Relaxed structures: Fm-3m CaSe(100) on Fm-3m PbSe(100)

1 cell of CaSe(100) on 1 of PbSe(100), with [01-1] along [011]; the film is strained by +3.8% and +3.8% in the plane and −1.2% along its normal. The learned potential PET-MAD placed the film on the substrate, for up to three pairs of terminations. DFT then relaxed up to 6 Å on each side of the interface, with the rest of the substrate held and the rest of the film rigid, and the same atoms of each slab alone.

The strained slab of Fm-3m CaSe(100) alone (7 Ca and 7 Se atoms), relaxed in r2SCAN+rVV10:
14
Lattice="4.3452 0 0 0 4.3452 0 0 0 30.72" pbc="T T F"
Se 0.003 4.336 6.565
Ca 2.177 2.162 6.675
Se 2.175 2.164 9.533
Ca 0.004 4.336 9.49
Ca 2.177 2.165 12.437
Se 0.005 4.337 12.437
Se 2.177 2.165 15.36
Ca 0.005 4.337 15.36
Ca 2.177 2.165 18.283
Se 0.005 4.337 18.283
Se 2.174 2.164 21.187
Ca 0.008 4.338 21.23
Ca 2.179 2.163 24.045
Se 0.004 4.336 24.155
